Relaxed structures from a DFT study of the reaction O-Mo(NtBu)2(NMe2)* + H2S → O-Mo(NtBu)2(SH)* + HNMe2 (co-reactant's ligand exchange; following O-H* + Mo(NtBu)2(NMe2)2 → O-Mo(NtBu)2(NMe2)* + HNMe2; the grafted Mo is bonded to one O of the surface) on α-cristobalite SiO2(101) with 4.9 single silanols per nm²

They can include metastable forms and reference structures, such as a clean host or a free molecule. Learned potentials proposed many of the starting structures, and made any amorphous part.

A slab (C8H34MoN2O64SSi32), relaxed in r2SCAN+rVV10 with the first 40 atoms held:
142
Lattice="12.8567 0 0 -2.0524 12.6918 0 0 0 27.5" pbc="T T F"
H 7.08 2.814 6
H 3.353 5.987 6
H -0.375 9.16 6
H 8.755 12.333 6
H 1.73 0.184 6.474
H 10.859 3.357 6.474
H 7.132 6.53 6.474
H 3.405 9.703 6.474
O 5.86 1.102 7.332
O 2.133 4.275 7.332
O 11.262 7.448 7.332
O 7.535 10.621 7.332
Si 6.589 2.542 7.355
Si 2.862 5.715 7.355
Si -0.866 8.888 7.355
Si 8.264 12.061 7.355
Si 2.254 0.295 7.843
O 9.267 0.518 7.773
Si 11.383 3.467 7.843
O 5.539 3.691 7.773
Si 7.656 6.64 7.843
O 1.812 6.864 7.773
Si 3.929 9.813 7.843
O 10.941 10.037 7.773
O 0 2.816 7.898
O 9.129 5.989 7.898
O 5.402 9.162 7.898
O 1.675 12.335 7.898
Si 5.232 0.017 8.345
O 2.383 1.84 8.29
Si 1.505 3.19 8.345
O 11.512 5.013 8.29
Si 10.634 6.363 8.345
O 7.785 8.186 8.29
Si 6.907 9.536 8.345
O 4.058 11.358 8.29
O 7.806 2.577 8.414
O 4.078 5.75 8.414
O 0.351 8.923 8.414
O 9.481 12.096 8.414
Si 10.775 11.237 8.847
Si 9.108 1.72 8.854
O 10.408 2.678 8.863
Si 5.378 4.892 8.852
O 6.68 5.848 8.864
Si 1.651 8.065 8.853
O 2.953 9.021 8.864
O -0.775 12.188 8.866
O 5.242 0.647 9.836
O 1.522 3.826 9.824
O 10.674 7.006 9.821
O 6.925 10.181 9.824
O 10.52 10.652 10.328
O 8.946 1.15 10.358
O 5.193 4.317 10.351
O 1.466 7.489 10.352
O 9.239 5.303 11.204
O 5.49 8.494 11.222
O 1.759 11.665 11.241
Si 4.603 0.387 11.298
O 0.128 2.115 11.254
Si 0.878 3.551 11.272
Si 10.005 6.728 11.255
Si 6.273 9.913 11.27
O -0.163 4.737 11.625
O 8.963 7.91 11.598
O 5.253 11.104 11.645
O 3.599 1.595 11.681
Si 11.056 10.808 11.844
Si 9.428 1.35 11.893
Si 5.688 4.522 11.88
Si 1.94 7.684 11.888
O -0.332 10.156 11.957
O 7.163 3.912 12.11
O 3.417 7.079 12.129
O 10.899 0.738 12.15
O 9.544 2.913 12.285
O 5.804 6.088 12.26
O 2.045 9.244 12.293
Si 1.176 10.607 12.325
O -1.655 12.362 12.26
O 5.777 0.38 12.411
Si 12.458 1.07 12.385
O 2.049 3.597 12.381
Si 8.707 4.289 12.358
O 11.159 6.746 12.39
Si 4.964 7.461 12.36
O 7.445 9.914 12.385
Si -0.377 5.883 12.75
Si 8.752 9.036 12.744
O 8.367 0.576 12.832
Si 3.37 2.757 12.792
O 4.653 3.741 12.845
O 0.897 6.874 12.825
O 10.037 10.016 12.823
Si 5.065 12.245 12.783
O 8.918 5.013 13.808
O 5.169 8.155 13.822
O 1.266 11.32 13.759
O -0.141 1.725 13.857
H 6.082 8.203 14.139
H 0.775 1.697 14.171
O 2.986 2.157 14.245
H 9.815 4.958 14.165
O -0.722 5.195 14.187
O 8.42 8.312 14.165
H 8.694 7.391 14.255
H 4.656 10.654 14.313
O 4.918 11.58 14.259
H -0.306 4.348 14.38
H 3.654 1.737 14.818
H 2.93 7.633 15.055
H 10.419 12.037 15.254
H 10.623 10.293 15.488
H 1.3 7.51 15.743
Mo 1.475 11.379 15.655
H 5.896 0.127 15.975
C 2.363 7.551 15.982
C 10.431 11.238 15.996
N 2.304 9.95 16.197
H 4.732 8.892 16.259
N -0.081 11.6 16.386
S 4.721 0.559 16.479
H 2.646 6.619 16.479
H 9.447 11.184 16.466
C 2.666 8.741 16.898
H 0.446 0.967 16.994
C -1.354 11.506 17.058
C 4.17 8.824 17.19
H -1.184 9.421 17.606
C 0.454 0.168 17.736
H 4.492 7.928 17.724
H 4.391 9.698 17.804
H 0.817 8.531 18.005
C -1.34 10.384 18.094
H 12.344 0.154 18.242
C 1.883 8.628 18.205
H 1.233 0.376 18.47
H 10.56 10.352 18.617
H 2.213 7.748 18.761
H 2.043 9.512 18.825
H -0.545 10.54 18.825

A slab (C8H34MoN2O64SSi32), relaxed in r2SCAN+rVV10 with the first 40 atoms held:
142
Lattice="12.8567 0 0 -2.0524 12.6918 0 0 0 27.5" pbc="T T F"
H 7.08 2.814 6
H 3.353 5.987 6
H -0.375 9.16 6
H 8.755 12.333 6
H 1.73 0.184 6.474
H 10.859 3.357 6.474
H 7.132 6.53 6.474
H 3.405 9.703 6.474
O 5.86 1.102 7.332
O 2.133 4.275 7.332
O 11.262 7.448 7.332
O 7.535 10.621 7.332
Si 6.589 2.542 7.355
Si 2.862 5.715 7.355
Si -0.866 8.888 7.355
Si 8.264 12.061 7.355
Si 2.254 0.295 7.843
O 9.267 0.518 7.773
Si 11.383 3.467 7.843
O 5.539 3.691 7.773
Si 7.656 6.64 7.843
O 1.812 6.864 7.773
Si 3.929 9.813 7.843
O 10.941 10.037 7.773
O 0 2.816 7.898
O 9.129 5.989 7.898
O 5.402 9.162 7.898
O 1.675 12.335 7.898
Si 5.232 0.017 8.345
O 2.383 1.84 8.29
Si 1.505 3.19 8.345
O 11.512 5.013 8.29
Si 10.634 6.363 8.345
O 7.785 8.186 8.29
Si 6.907 9.536 8.345
O 4.058 11.358 8.29
O 7.806 2.577 8.414
O 4.078 5.75 8.414
O 0.351 8.923 8.414
O 9.481 12.096 8.414
Si 10.774 11.238 8.849
Si 9.104 1.719 8.851
O 10.408 2.673 8.864
Si 5.38 4.893 8.852
O 6.681 5.849 8.863
Si 1.651 8.066 8.853
O 2.954 9.02 8.864
O -0.774 12.187 8.867
O 5.246 0.654 9.834
O 1.52 3.803 9.834
O 10.677 7.001 9.825
O 6.954 10.173 9.822
O 8.896 1.149 10.346
O 10.524 10.666 10.339
O 5.205 4.33 10.356
O 1.466 7.498 10.356
O 9.281 5.275 11.219
O 5.513 8.475 11.212
O 1.768 11.658 11.208
Si 4.613 0.382 11.296
O 0.121 2.122 11.312
Si 0.897 3.543 11.296
Si 10.024 6.713 11.265
Si 6.291 9.896 11.258
O -0.134 4.744 11.634
O 8.971 7.885 11.614
O 5.26 11.084 11.598
O 3.612 1.581 11.706
Si 9.413 1.313 11.871
Si 5.705 4.525 11.884
Si 1.947 7.692 11.89
Si 11.054 10.811 11.858
O 10.884 0.679 12.038
O -0.327 10.17 11.962
O 7.182 3.918 12.108
O 3.426 7.09 12.122
O 9.545 2.87 12.293
O 5.812 6.088 12.289
O 2.052 9.253 12.301
Si 1.186 10.618 12.306
O -1.668 12.356 12.314
O 5.785 0.346 12.411
Si 12.415 1.052 12.397
O 2.081 3.602 12.388
Si 8.732 4.26 12.365
O 11.181 6.745 12.396
Si 4.973 7.462 12.361
O 7.452 9.899 12.385
Si 8.758 9.02 12.75
O 8.372 0.53 12.826
Si 3.391 2.751 12.816
O 4.679 3.737 12.842
Si -0.355 5.883 12.76
O 0.913 6.885 12.838
O 10.045 9.997 12.833
Si 5.068 12.196 12.764
O 1.275 11.355 13.733
O 8.946 4.974 13.821
O 5.165 8.188 13.816
O 12.561 1.718 13.872
H 9.848 4.928 14.168
O -0.695 5.189 14.196
H 6.072 8.196 14.154
O 8.415 8.302 14.173
H 4.836 10.495 14.173
O 4.917 11.456 14.201
O 3.062 2.191 14.286
H 8.7 7.386 14.271
H -0.28 4.338 14.378
H 0.253 1.255 14.519
H 3.672 1.606 14.785
H 5.85 2.492 15.103
H 2.651 8.134 15.088
H 6.967 1.112 15.174
Mo 1.35 11.714 15.592
H 1.007 7.882 15.704
C 6.399 1.824 15.77
N 4.433 0.406 15.952
C 2.059 7.941 15.985
H 7.106 2.425 16.347
H 2.364 6.977 16.397
N 1.823 10.287 16.435
H 4.351 9.402 16.459
H -1.324 11.254 16.457
S -0.718 12.457 16.454
C 5.452 1.089 16.726
H 4.673 12.052 16.941
H 4.144 2.803 16.998
C 2.288 9.051 17.018
C 3.776 9.157 17.353
C 6.229 0.091 17.579
C 4.71 2.1 17.611
H 4.13 8.199 17.738
H 0.405 8.716 18.044
H 3.954 9.924 18.106
H 6.984 0.614 18.169
H 5.432 2.66 18.209
H 4.019 1.586 18.28
C 1.466 8.794 18.284
H 3.502 12.26 18.26
H 1.788 7.859 18.747
H 1.603 9.605 19

A slab (C8H34MoN2O64SSi32), relaxed in r2SCAN+rVV10 with the first 40 atoms held:
142
Lattice="12.8567 0 0 -2.0524 12.6918 0 0 0 27.5" pbc="T T F"
H 7.08 2.814 6
H 3.353 5.987 6
H -0.375 9.16 6
H 8.755 12.333 6
H 1.73 0.184 6.474
H 10.859 3.357 6.474
H 7.132 6.53 6.474
H 3.405 9.703 6.474
O 5.86 1.102 7.332
O 2.133 4.275 7.332
O 11.262 7.448 7.332
O 7.535 10.621 7.332
Si 6.589 2.542 7.355
Si 2.862 5.715 7.355
Si -0.866 8.888 7.355
Si 8.264 12.061 7.355
Si 2.254 0.294 7.843
O 9.266 0.518 7.774
Si 11.383 3.467 7.843
O 5.539 3.691 7.774
Si 7.656 6.64 7.843
O 1.812 6.864 7.774
Si 3.929 9.813 7.843
O 10.942 10.037 7.774
O 0 2.816 7.898
O 9.129 5.989 7.898
O 5.402 9.162 7.898
O 1.675 12.335 7.898
Si 5.232 0.017 8.345
O 2.383 1.84 8.29
Si 1.505 3.19 8.345
O 11.512 5.013 8.29
Si 10.634 6.363 8.345
O 7.785 8.186 8.29
Si 6.907 9.536 8.345
O 4.058 11.358 8.29
O 7.806 2.577 8.414
O 4.078 5.75 8.414
O 0.351 8.923 8.414
O 9.48 12.096 8.414
Si 10.773 11.238 8.849
Si 9.104 1.719 8.85
O 10.409 2.672 8.865
Si 5.38 4.893 8.852
O 6.681 5.849 8.864
Si 1.65 8.066 8.855
O 2.955 9.018 8.864
O -0.774 12.186 8.867
O 5.251 0.65 9.835
O 1.531 3.802 9.835
O 10.681 7.001 9.825
O 6.954 10.173 9.822
O 8.888 1.147 10.343
O 10.511 10.671 10.338
O 5.203 4.326 10.354
O 1.461 7.508 10.363
O 9.293 5.266 11.215
O 5.53 8.46 11.209
O 1.789 11.632 11.199
Si 4.623 0.362 11.297
O 0.131 2.107 11.289
Si 0.91 3.527 11.295
Si 10.035 6.703 11.266
Si 6.3 9.886 11.261
O -0.121 4.726 11.639
O 8.981 7.872 11.623
O 5.264 11.068 11.612
O 3.613 1.551 11.713
Si 9.416 1.307 11.865
Si 5.708 4.511 11.882
Si 1.948 7.689 11.898
O -0.33 10.164 11.934
Si 11.051 10.809 11.854
O 10.887 0.667 12.012
O 7.19 3.91 12.095
O 3.43 7.091 12.112
O 9.554 2.862 12.29
O 5.809 6.072 12.293
O 2.038 9.243 12.337
Si 1.178 10.612 12.3
O -1.671 12.35 12.323
O 5.793 0.331 12.414
Si 12.413 1.05 12.381
O 2.089 3.57 12.394
Si 8.739 4.251 12.359
O 11.195 6.731 12.395
Si 4.979 7.452 12.357
O 7.464 9.89 12.384
O 8.38 0.525 12.826
Si 3.403 2.724 12.82
O 4.69 3.711 12.837
Si -0.345 5.864 12.764
O 0.924 6.866 12.846
Si 8.767 9.011 12.754
O 10.054 9.989 12.836
Si 5.08 12.188 12.77
O 1.234 11.384 13.711
O 12.547 1.748 13.841
O 8.947 4.965 13.815
O 5.167 8.178 13.811
H 9.847 4.917 14.167
O -0.684 5.166 14.198
H 6.073 8.196 14.152
O 8.424 8.298 14.18
H 4.806 10.511 14.206
O 4.944 11.466 14.217
O 3.085 2.165 14.295
H 8.702 7.379 14.276
H -0.305 4.293 14.354
H 0.163 1.255 14.53
H 3.687 1.582 14.794
H 6.68 1.189 15.274
H 0.938 7.768 15.457
H 5.607 2.552 15.648
Mo 1.102 11.692 15.576
H 3.32 8.544 15.677
N 4.278 0.261 16.063
C 6.196 1.74 16.079
H -1.653 11.411 16.249
S -0.967 12.568 16.32
N 1.364 10.211 16.414
C 0.801 7.881 16.533
H 6.973 2.18 16.708
H -0.245 8.122 16.729
H 4.603 11.816 16.711
C 3.181 8.655 16.753
C 5.317 0.805 16.917
H 1.035 6.929 17.012
C 1.721 8.981 17.079
H 3.842 9.443 17.114
H 3.461 7.715 17.232
C 4.105 12.366 17.509
H 3.98 2.374 17.599
C 4.611 1.593 18.027
H 3.471 11.683 18.077
H 6.914 0.087 18.179
H 3.983 0.929 18.624
C 1.517 9.156 18.585
H 5.353 2.059 18.678
H 0.483 9.428 18.801
H 2.17 9.939 18.974
H 1.748 8.222 19.101

A slab (C8H34MoN2O64SSi32), relaxed in r2SCAN+rVV10 with the first 40 atoms held:
142
Lattice="12.8567 0 0 -2.0524 12.6918 0 0 0 27.5" pbc="T T F"
H 7.08 2.814 6
H 3.353 5.987 6
H -0.375 9.16 6
H 8.755 12.333 6
H 1.73 0.184 6.474
H 10.859 3.357 6.474
H 7.132 6.53 6.474
H 3.405 9.703 6.474
O 5.86 1.102 7.332
O 2.133 4.275 7.332
O 11.262 7.448 7.332
O 7.535 10.621 7.332
Si 6.589 2.542 7.355
Si 2.862 5.715 7.355
Si -0.866 8.888 7.355
Si 8.264 12.061 7.355
Si 2.254 0.295 7.843
O 9.267 0.518 7.773
Si 11.383 3.467 7.843
O 5.539 3.691 7.773
Si 7.656 6.64 7.843
O 1.812 6.864 7.773
Si 3.929 9.813 7.843
O 10.941 10.037 7.773
O 0 2.816 7.898
O 9.129 5.989 7.898
O 5.402 9.162 7.898
O 1.675 12.335 7.898
Si 5.232 0.017 8.345
O 2.383 1.84 8.29
Si 1.505 3.19 8.345
O 11.512 5.013 8.29
Si 10.634 6.363 8.345
O 7.785 8.186 8.29
Si 6.907 9.536 8.345
O 4.058 11.358 8.29
O 7.806 2.577 8.414
O 4.078 5.75 8.414
O 0.351 8.923 8.414
O 9.481 12.096 8.414
Si 9.103 1.721 8.846
Si 5.382 4.893 8.844
O 10.411 2.671 8.865
O 6.68 5.852 8.861
Si 1.65 8.064 8.854
O 2.952 9.02 8.864
Si 10.775 11.238 8.851
O -0.775 12.189 8.868
O 5.229 0.642 9.838
O 1.556 3.787 9.843
O 10.693 7.014 9.816
O 6.913 10.177 9.828
O 8.887 1.15 10.338
O 5.22 4.293 10.328
O 10.532 10.675 10.347
O 1.458 7.487 10.353
O 9.29 5.274 11.177
Si 10.035 6.709 11.248
Si 4.607 0.393 11.309
O 0.167 2.097 11.308
Si 0.936 3.525 11.303
O 5.468 8.532 11.261
Si 6.273 9.934 11.289
O 1.76 11.667 11.27
O -0.11 4.719 11.614
O 8.981 7.877 11.599
O 3.602 1.597 11.704
O 5.29 11.143 11.684
Si 5.734 4.535 11.843
Si 9.42 1.33 11.852
Si 1.955 7.665 11.886
Si 11.055 10.798 11.871
O 10.883 0.659 12
O -0.327 10.162 11.987
O 7.205 3.911 12.082
O 3.428 7.046 12.096
O 5.857 6.108 12.176
O 9.59 2.887 12.258
Si 8.752 4.265 12.332
O 2.05 9.225 12.297
Si 1.192 10.594 12.342
O 5.784 0.391 12.413
Si 12.406 1.043 12.362
O 2.077 3.561 12.443
O 11.192 6.718 12.379
Si 4.969 7.444 12.358
O 7.468 9.898 12.382
O -1.687 12.341 12.356
Si -0.345 5.854 12.742
Si 8.756 9 12.742
O 8.397 0.588 12.844
Si 3.446 2.766 12.827
O 4.689 3.793 12.806
O 0.919 6.857 12.838
O 10.048 9.975 12.84
Si 5.071 12.28 12.826
O 12.546 1.779 13.821
O 8.974 4.992 13.781
O 1.307 11.282 13.795
O 5.127 8.037 13.86
H 9.882 4.958 14.115
O -0.694 5.123 14.16
H 8.641 7.322 14.206
H 6.024 8.22 14.168
O 8.43 8.263 14.159
O 3.427 2.226 14.338
H -0.298 4.254 14.291
O 4.968 11.672 14.314
H 12.201 1.303 14.58
H 11.442 8.283 14.57
H 2.746 1.663 14.719
H 4.131 11.365 14.684
H 10.13 10.229 15.534
H -0.234 7.422 15.575
C -1.196 7.935 15.58
H 3.406 8.122 15.713
Mo 1.104 11.125 15.688
H 10.892 7.219 15.88
H 5.207 9.815 16.094
N -0.172 10.043 16.095
N 2.634 10.612 16.371
C 10.346 9.861 16.537
C -1.173 9.112 16.553
C 3.065 8.254 16.741
H 1.201 0.14 16.808
H 1.996 8.046 16.789
H 9.539 9.189 16.834
S 2.519 0.395 16.864
C 4.853 9.977 17.112
C 3.355 9.679 17.221
H 10.373 10.701 17.235
H 3.59 7.536 17.374
H 5.062 11.011 17.388
H 5.405 9.316 17.783
H 0.094 8.094 17.994
C -0.848 8.642 17.972
H 11.218 7.979 18.328
H -0.775 9.493 18.65
H 1.813 9.677 18.746
C 2.881 9.881 18.663
H 3.062 10.907 18.984
H 3.42 9.205 19.33
